Relaxed structures: amorphous Zn58Ga26Sn16 oxide

A learned potential made each cell by melting and quenching, and DFT then relaxed it at 0 K.

A cell of the glass, with its volume free (Ga12O58Sn7Zn26), relaxed in r2SCAN+rVV10:
103
Lattice="10.8559 0 0 0 10.8559 0 0 0 10.8559" pbc="T T T"
O 5.85 7.404 0.233
O 10.24 10.776 0.151
O 4.964 1.782 0.254
O 5.63 4.357 0.512
Zn 10.483 5.071 0.465
O 3.999 9.518 0.524
Zn 7.888 7.291 0.745
Zn 4.668 6.003 0.882
O 7.702 2.042 0.976
Ga 5.836 9.166 1.193
O 2.442 0.747 1.42
O 2.443 3.542 1.419
O 8.625 5.514 1.367
O 10.428 2.785 1.451
Zn 4.36 3.156 1.662
Zn 0.032 9.833 1.751
Zn 8.672 3.641 2.143
O 0.438 5.664 2.13
O 7.136 8.31 2.207
O 1.711 8.932 2.168
Sn 1.311 2.117 2.312
Sn 3.304 10.063 2.439
O 3.835 5.498 2.459
O 5.399 10.652 2.453
Ga 2.021 4.945 2.75
Zn 6.713 1.495 2.779
Zn 9.687 6.415 2.939
O 10.012 8.42 2.906
O 0.321 0.544 3.175
Zn 8.319 9.268 3.326
O 8.165 0.346 3.411
O 5.064 2.609 3.383
O 4.281 8.555 3.528
Zn 0.981 7.955 3.637
O 7.704 3.283 3.69
Ga 4.041 6.782 3.773
O 1.67 3.371 3.865
Zn 5.976 4.168 4.136
O 3.08 0.178 4.214
Ga 9.71 0.783 4.235
O 2.27 6.423 4.174
Zn 5.531 9.905 4.3
O 5.545 6.033 4.539
O 8.533 6.298 4.458
Zn 4.132 1.667 4.795
Ga 6.968 7.092 4.987
O 7.079 8.901 4.957
O 0.043 5.533 5.338
O 10.035 2.24 5.397
Zn 0.602 3.678 5.417
Zn 1.759 10.425 5.398
O 1.115 8.625 5.529
Zn 8.243 3.049 5.553
O 5.771 0.436 5.665
O 9.565 10.437 5.714
Zn 1.542 6.603 5.945
O 6.295 3.554 6.057
Ga 9.324 5.94 6.152
Zn 7.556 10.301 6.263
O 1.124 0.819 6.703
O 3.872 2.126 6.695
Zn 10.446 8.965 6.659
O 7.404 6.583 6.752
O 7.953 1.415 6.854
O 8.802 4.371 7.113
Sn 9.969 1.051 7.224
Sn 5.873 1.797 7.174
O 1.156 3.7 7.252
O 9.996 7.246 7.497
Sn 6.735 4.821 7.594
O 2.039 6.569 7.738
Sn 2.208 2.125 7.887
O 4.841 5.557 7.935
O 7.537 9.354 8.065
O 10.159 10.14 8.289
Zn 10.369 4.058 8.475
Zn 8.211 7.467 8.465
Ga 3.026 5.294 8.588
O 6.333 3.14 8.701
O 4.676 8.456 8.703
O 5.486 0.629 8.769
Ga 0.565 7.077 8.828
O 10.677 2.031 8.877
Ga 5.928 9.719 8.905
O 3.072 3.536 9.123
O 2.358 0.626 9.208
O 7.107 5.953 9.278
Ga 5.323 6.817 9.314
O 8.236 0.886 9.499
Zn 0.83 10.389 9.549
O 0.316 5.468 9.606
O 1.263 8.518 9.7
Ga 8.788 9.919 9.684
Zn 4.788 3.374 9.898
O 9.121 3.802 10.146
O 3.561 6.342 10.106
Zn 3.106 8.309 10.098
O 8.921 8.144 10.191
Ga 6.608 1.163 10.472
Zn 3.574 0.572 10.631
O 6.703 10.081 10.648
Sn 9.527 1.892 10.68
Zn 7.442 4.55 10.739

A cell of the glass, with its volume free (Ga12O58Sn7Zn26), relaxed in r2SCAN+rVV10:
103
Lattice="10.8437 0 0 0 10.8437 0 0 0 10.8437" pbc="T T T"
Zn 0.421 6.098 0.148
Zn 3.145 8.483 0.074
O 8.279 9.003 0.246
O 1.74 1.921 0.253
O 4.022 4.044 0.271
O 10.357 0.093 0.391
Zn 6.201 8.475 0.44
O 8.268 5.103 0.516
Ga 8.222 6.925 0.489
Zn 8.822 1.49 0.58
Sn 5.308 0.491 0.973
O 10.034 7.251 1.04
Zn 3.496 5.706 1.144
Ga 1.516 0.38 1.339
O 0.201 4.495 1.402
Sn 9.934 9.214 1.429
Zn 3.095 2.777 1.493
O 3.411 0.679 1.806
O 3.735 7.561 1.825
Ga 9.28 4.426 1.894
O 7.016 7.448 1.87
O 8.502 2.742 2.104
O 0.982 9.529 2.058
O 5.718 1.754 2.493
O 2.959 4.389 2.59
O 5.833 10.059 2.657
Zn 2.019 8.119 2.885
Ga 6.916 3.051 3.033
Zn 1.245 5.111 2.995
O 9.049 9.766 3.105
O 1.325 1.345 3.242
O 8.698 5.497 3.25
Zn 6.847 6.061 3.21
Zn 4.715 8.452 3.201
O 5.853 4.489 3.348
Zn 7.342 8.861 3.29
Zn 2.92 0.289 3.744
O 1.079 6.809 3.856
Ga 6.013 0.598 4.091
Zn 4.096 4.407 4.137
O 3.154 9.208 4.107
O 6.145 7.569 4.329
O 0.363 4.111 4.372
O 6.97 2.141 4.684
Ga 9.181 10.69 4.723
Zn 9.742 5.272 4.772
O 9.663 1.602 5.038
Sn 0.764 2.328 4.966
O 7.344 10.312 4.981
O 4.435 0.528 5.069
O 3.776 6.051 5.338
O 3.151 3.197 5.49
Zn 1.777 7.008 5.607
O 1.85 0.864 5.888
Ga 5.301 6.932 5.853
O 10.2 9.821 5.95
Ga 8.214 2.554 5.981
O 8.417 4.358 5.991
Zn 3.49 9.403 6.007
O 10.092 6.351 6.361
Zn 6.932 9.328 6.559
Sn 3.722 1.597 6.669
O 5.098 8.594 6.715
O 1.754 8.689 6.691
Ga 0.943 10.333 6.745
Zn 3.252 4.668 6.756
O 0.129 3.076 6.955
O 6.279 5.926 7.018
Ga 8.119 5.976 7.035
Zn 10.097 8.19 7.015
O 1.753 5.855 7.23
O 8.118 7.943 7.209
O 5.454 2.164 7.488
O 8.268 1.578 7.588
Sn 0.007 4.93 7.689
O 3.582 10.654 7.794
O 0.578 0.42 8.33
Zn 10.112 1.867 8.26
O 2.91 2.562 8.312
O 6.563 10.122 8.409
O 4.159 5.098 8.455
O 9.034 5.344 8.53
Ga 4.766 9.423 8.603
Zn 5.563 6.452 8.791
Sn 6.686 1.298 8.871
O 10.205 8.689 8.944
Zn 2.608 6.332 8.961
O 4.077 7.788 9.119
Zn 8.167 8.686 9.103
Sn 4.54 3.344 9.348
Zn 2.668 0.919 9.473
O 6.57 3.253 9.526
O 0.768 4.823 9.518
Zn 8.255 4.082 9.746
Ga 0.306 10.043 9.684
O 6.94 7.196 9.891
O 9.598 2.613 10.001
O 4.654 1.379 10.063
O 2.009 10.086 10.448
Zn 0.503 3.271 10.65
O 4.88 9.661 10.706
O 7.139 0.762 10.82
O 2.196 6.742 10.787

A cell of the glass, with its volume free (Ga10O54Sn7Zn25), relaxed in r2SCAN+rVV10:
96
Lattice="10.5847 0 0 0 10.5847 0 0 0 10.5847" pbc="T T T"
O 6.616 6.616 0.118
O 2.159 8.556 0.14
O 4.376 10.272 0.22
O 4.218 2.929 0.51
O 10.082 7.081 0.522
O 8.112 9.514 0.589
O 1.112 2.712 0.736
O 4.16 5.947 0.652
Ga 6.139 9.625 0.901
Sn 2.674 4.047 1.041
Zn 0.603 8.509 1.347
O 0.146 10.402 1.324
Zn 4.595 1.352 1.422
O 1.681 5.738 1.446
Zn 7.898 4.537 1.646
Zn 3.262 9.38 1.618
O 6.406 0.677 1.858
Ga 1.082 1.244 1.908
Sn 5.708 6.441 1.941
O 5.27 8.473 2.05
Zn 9.136 9.908 2.243
O 6.05 4.44 2.254
O 9.682 4.401 2.341
Zn 10.47 6.118 2.272
O 2.845 0.76 2.395
O 7.576 6.661 2.692
O 2.069 8.414 2.84
Zn 2.701 6.523 2.952
O 3.017 4.013 3.16
O 9.886 8.065 3.171
O 0.233 1.826 3.449
O 5.003 2.065 3.587
Ga 4.838 3.983 3.592
O 4.503 6.431 3.588
Sn 6.903 1.237 3.769
Ga 9.796 3.355 3.785
O 8.281 10.366 3.852
O 7.988 2.913 3.977
Ga 3.586 0.937 4.119
O 1.046 6.217 4.112
Zn 5.109 8.25 4.095
Sn 8.363 7.324 4.41
Sn 0.928 8.229 4.573
O 4.332 9.926 4.568
Zn 1.9 4.628 4.827
O 0.765 10.167 4.955
Ga 0.793 1.472 5.24
O 8.817 5.532 5.176
O 6.723 8.18 5.202
O 0.329 3.533 5.326
O 5.456 4.326 5.277
Zn 7.324 4.342 5.283
O 2.641 1.615 5.541
Zn 9.314 10.216 5.508
O 6.654 1.036 5.719
O 9.67 8.21 5.774
O 2.458 7.87 5.858
Zn 3.519 9.335 6.272
Zn 6.507 9.763 6.347
O 9.893 1.263 6.421
Zn 9.741 4.441 6.653
O 2.698 4.87 6.672
Zn 4.68 4.258 6.954
O 7.945 3.817 7.131
Zn 7.304 2.044 7.16
O 4.91 10.169 7.337
Zn 3.311 1.023 7.433
Zn 2.69 6.729 7.371
O 8.087 9.927 7.532
Zn 9.18 8.241 7.671
O 3.893 2.777 7.982
Ga 10.464 0.833 8.133
O 1.475 1.731 8.164
Sn 1.983 3.641 8.162
O 2.73 9.846 8.26
O 0.072 4.301 8.402
O 5.67 4.767 8.638
O 1.26 7.071 8.639
O 10.426 9.604 8.561
O 8.638 6.722 8.661
O 4.167 7.465 8.675
Zn 7.698 4.904 8.769
O 6.584 1.627 8.945
Ga 4.481 9.399 9.026
Ga 1.418 8.888 9.063
Sn 7.782 0.072 9.392
Zn 10.34 6.005 9.428
O 9.327 1.405 9.474
Zn 5.228 2.905 9.467
Ga 5.146 6.228 9.63
O 6.3 9.234 9.587
O 2.549 4.718 9.689
Zn 9.973 3.099 10.328
O 8.523 4.309 10.414
Zn 2.396 6.645 10.375
Zn 8.287 7.543 10.538

A cell of the glass, with its volume free (Ga12O57Sn7Zn25), relaxed in r2SCAN+rVV10:
101
Lattice="10.6141 0 0 0 10.6141 0 0 0 10.6141" pbc="T T T"
Zn 8.744 0.914 0.016
O 4.178 0.158 0.13
O 2.315 5.12 0.395
O 10.025 5.204 0.365
Ga 6.139 2.748 0.512
Zn 5.109 6.815 0.478
O 3.47 7.716 0.73
O 2.038 1.83 0.923
O 9.728 2.437 1.258
O 7.281 4.03 1.388
O 8.01 6.881 1.441
O 0.834 8.374 1.402
Sn 7.662 8.984 1.372
Zn 2.04 6.654 1.669
O 7.831 0.372 1.81
Zn 3.627 0.966 1.853
Ga 0.655 1.916 2.107
O 5.38 2.049 2.111
Zn 9.833 7.294 2.104
O 5.349 6.494 2.41
Ga 8.518 3.148 2.477
Zn 4.279 8.441 2.454
O 6.055 9.191 2.756
Ga 1.305 9.453 2.826
Zn 7.044 5.631 2.914
O 3.109 9.937 2.924
Zn 6.365 0.552 3.034
O 8.907 8.76 3.025
O 0.561 6.378 3.08
O 0.398 0.45 3.214
Zn 9.009 0.089 3.44
O 0.936 3.134 3.427
O 3.596 4.207 3.36
O 8.97 4.684 3.536
O 2.927 7.17 3.518
Ga 0.18 4.733 3.682
Ga 4.254 5.847 3.741
Ga 5.014 2.845 3.817
O 3.361 1.748 3.868
O 8.438 1.948 3.852
O 6.084 4.294 4.299
Ga 2.462 3.302 4.525
Zn 6.692 8.457 4.5
O 0.8 8.904 4.519
O 7.183 6.612 4.744
O 5.721 1.192 4.774
Zn 3.822 10.609 4.787
Sn 1.464 7.052 4.985
O 1.292 4.995 5.215
O 7.925 9.889 5.219
Zn 8.81 5.822 5.317
Zn 0.903 0.491 5.411
Zn 9.054 2.72 5.445
O 4.446 6.236 5.549
Zn 9.575 8.895 5.566
O 5.147 9.266 5.674
Ga 6.103 5.446 5.898
O 10.154 7.038 5.973
O 0.159 2.154 6.18
O 3.029 3.186 6.267
Sn 6.548 0.235 6.397
O 2.62 0.258 6.386
O 8.735 4.338 6.498
O 2.39 7.88 6.561
O 10.475 10.044 6.85
O 7.929 1.703 6.99
Sn 4.35 7.763 6.992
Zn 1.236 3.526 7.085
O 5.972 4.163 7.237
Ga 3.422 1.703 7.32
O 6.212 7.045 7.284
Zn 9.729 1.009 7.619
Zn 1.579 9.364 7.558
O 5.136 1.071 7.707
Ga 7.595 3.438 7.685
Zn 10.054 6.42 7.858
O 7.015 9.722 8.073
O 0.581 4.783 8.356
O 3.693 6.143 8.371
O 4.282 9.034 8.565
O 2.45 2.448 8.743
Zn 5.115 4.873 8.806
Ga 7.016 7.866 8.758
O 0.812 7.486 8.924
O 8.615 6.961 8.989
Sn 1.956 5.946 9.267
O 10.127 1.686 9.367
O 8.137 3.834 9.375
O 1.524 9.941 9.425
Sn 5.614 10.499 9.398
Zn 1.379 1.168 9.716
Zn 10.109 3.559 9.936
O 6.291 6.093 9.863
O 6.849 1.372 10.09
O 4.82 3.616 10.242
Zn 0.083 8.802 10.17
Zn 3.114 9.187 10.19
O 6.342 8.726 10.417
Sn 8.151 5.562 10.468
Zn 2.992 3.295 10.578
O 9.04 9.554 10.585

A cell of the glass, with its volume free (Ga12O58Sn7Zn26), relaxed in r2SCAN+rVV10:
103
Lattice="10.8369 0 0 0 10.8369 0 0 0 10.8369" pbc="T T T"
O 5.53 8.163 0.09
O 9.196 0.649 0.164
Zn 3.988 6.996 0.228
O 3.642 2.359 0.333
Zn 2.346 9.514 0.286
O 8.298 8.99 0.387
Zn 2.256 3.576 0.816
O 7.562 5.061 0.934
Sn 4.832 0.936 1.092
O 0.703 2.334 1.072
O 6.273 2.425 1.115
O 10.396 5 1.264
Zn 7.835 1.217 1.366
Zn 1.061 6.474 1.412
O 0.962 10.038 1.401
Zn 10.01 9.312 1.526
Sn 6.621 8.781 1.636
O 4.765 4.713 1.712
Zn 8.877 6.336 1.657
O 2.878 6.898 1.795
O 6.359 10.746 1.897
Zn 1.544 0.82 2.23
O 10.437 7.447 2.209
O 8.899 2.59 2.434
Sn 6.586 4.008 2.389
O 3.501 0.351 2.516
Sn 10.769 3.597 2.59
O 1.933 4.284 2.66
Ga 3.434 5.431 2.788
O 7.752 7.746 2.901
O 9.042 10.457 2.865
O 5.182 8.503 3.131
Ga 9.491 1.19 3.587
O 0.451 1.81 3.671
Ga 4.229 9.96 3.743
O 6.875 5.328 3.821
O 5.86 2.837 3.897
O 9.898 4.709 4.031
Zn 10.631 6.729 4.051
Zn 8.592 9.047 4.128
Zn 6.098 7.06 4.195
O 4.15 5.834 4.439
O 10.398 8.544 4.769
Zn 1.028 9.62 5.044
O 2.882 9.671 5.024
Zn 6.421 1.538 5.122
O 8.588 1.795 5.053
O 5.226 10.813 5.083
Zn 5.827 4.346 5.203
Ga 9.017 3.631 5.341
O 1.204 6.343 5.305
Zn 0.921 2.096 5.646
Ga 2.948 5.949 5.791
O 2.792 1.727 5.95
O 8.153 9.515 5.953
O 0.127 0.294 6.069
O 6.542 7.073 6.124
O 7.591 4.204 6.288
O 10.563 3.459 6.36
Sn 3.8 0.014 6.54
O 9.551 6.351 6.465
Zn 8.583 0.489 6.611
Ga 0.312 5.226 6.568
Zn 9.626 8.301 6.581
O 2.214 4.447 6.657
O 4.837 4.212 6.828
Ga 7.811 5.938 6.843
Zn 6.575 8.873 6.897
O 6.847 1.27 6.974
Ga 3.455 3.015 7.112
O 3.234 6.719 7.466
O 4.816 9.388 7.632
O 2.303 10.18 7.772
O 4.328 1.394 8.026
Sn 0.368 10.707 8.005
O 10.644 8.816 8.126
Zn 3.126 8.46 8.197
Zn 5.641 5.1 8.318
O 9.306 0.442 8.415
O 0.582 5.693 8.407
Ga 6.127 1.722 8.541
O 7.418 5.845 8.704
O 7.411 8.994 8.731
Sn 2.551 5.254 8.757
O 2.804 3.291 8.858
O 6.215 3.388 9.337
Zn 0.461 7.553 9.347
O 0.986 1.061 9.476
Zn 2.935 1.366 9.528
Zn 5.46 9.599 9.516
Zn 8.07 7.459 9.686
Ga 8.225 10.407 9.738
O 9.671 3.464 9.792
O 4.323 5.552 9.752
O 6.502 0.47 9.897
O 2.316 7.964 9.947
Zn 7.853 4.233 10.01
Ga 10.6 5.018 10.17
O 9.782 6.718 10.261
Ga 10.43 1.869 10.422
O 3.883 10.57 10.542
O 1.648 5.124 10.625
Zn 4.891 3.865 10.742

A cell of the glass, with its volume free (Ga12O58Sn7Zn26), relaxed in r2SCAN+rVV10:
103
Lattice="10.7244 0 0 0 10.7244 0 0 0 10.7244" pbc="T T T"
O 8.844 6.691 0.008
Zn 2.37 3.763 0.249
O 0.744 5.273 0.246
O 2.346 7.742 0.331
Sn 7.883 0.389 0.524
Zn 9.285 2.759 0.58
Zn 0.526 10.464 0.738
Zn 4.084 6.646 0.83
O 6.682 4.414 0.917
O 10.412 8.694 0.865
O 5.956 1.007 0.984
O 4.131 3.18 1.029
O 2.538 0.148 1.299
O 4.878 8.383 1.511
Zn 8.809 7.954 1.644
O 9.319 4.323 1.736
Zn 1.072 7.736 1.795
O 8.425 1.686 2.031
Ga 0.367 4.75 2.005
Ga 3.469 9.489 2.149
O 1.646 3.378 2.172
O 7.908 9.76 2.203
O 3.358 5.812 2.434
O 0.169 0.154 2.709
Zn 1.649 1.476 2.722
Sn 7.548 4.896 2.684
O 7.589 6.896 2.664
Zn 6.341 8.469 2.834
Zn 5.738 1.092 2.88
Sn 3.938 3.979 2.871
O 0.454 6.301 2.988
O 2.17 8.635 3.254
O 4.673 10.181 3.365
Sn 9.015 0.438 3.513
O 4.205 2.106 3.507
O 5.804 4.505 3.699
Zn 2.658 6.807 3.959
O 8.731 4.783 4.333
O 7.119 1.033 4.352
Zn 0.91 9.805 4.411
Zn 10.12 6.25 4.548
O 1.901 0.998 4.654
O 9.915 1.836 4.733
O 9.579 9.649 4.726
O 3.061 4.045 4.786
O 6.375 8.61 4.807
Ga 4.96 9.856 5.101
Ga 3.525 2.024 5.237
O 4.112 6.82 5.296
Ga 9.318 3.438 5.379
Zn 4.963 4.948 5.565
O 1.333 6.435 5.632
Zn 8.259 8.606 5.57
O 4.782 0.736 5.942
Ga 0.764 1.825 5.94
O 9.188 6.898 6.05
Sn 6.569 1.787 6.127
O 0.325 3.72 6.092
Ga 1.897 4.735 6.095
Ga 5.584 7.627 6.331
O 5.066 3.125 6.387
O 1.247 9.091 6.399
Zn 2.774 7.795 6.55
O 8.03 3.062 6.646
O 4.405 9.062 6.709
O 2.508 2.144 6.813
Zn 0.051 7.464 7.013
O 5.746 5.96 7.16
O 7.184 8.191 7.262
O 10.701 1.082 7.443
Zn 7.798 6.303 7.366
O 6.91 0.438 7.526
O 3.037 4.788 7.558
Ga 0.576 10.118 7.817
Zn 5.085 10.583 8.022
Sn 3.719 3.003 8.163
O 9.802 9.06 8.158
Zn 7.978 9.746 8.172
O 3.046 7.244 8.407
Zn 8.322 3.179 8.537
Ga 4.496 5.839 8.715
O 8.228 5.143 8.771
O 0.249 6.575 8.779
O 5.283 4.069 9.076
O 4.712 1.575 9.161
Zn 0.384 1.876 9.206
O 1.531 10.281 9.393
Zn 2.841 8.853 9.482
O 2.225 2.422 9.597
O 10.022 3.464 9.57
O 4.436 9.825 9.659
Ga 9.889 5.34 9.802
Ga 1.841 6.403 9.764
Zn 9.75 8.19 9.841
O 7.588 2.18 10.033
O 5.526 6.836 10.012
O 7.575 9.495 10.108
O 3.284 5.332 10.183
Zn 3.236 0.713 10.264
Zn 7.121 5.822 10.308
Zn 5.794 8.733 10.434
O 9.885 0.846 10.589
Sn 5.751 2.801 10.639
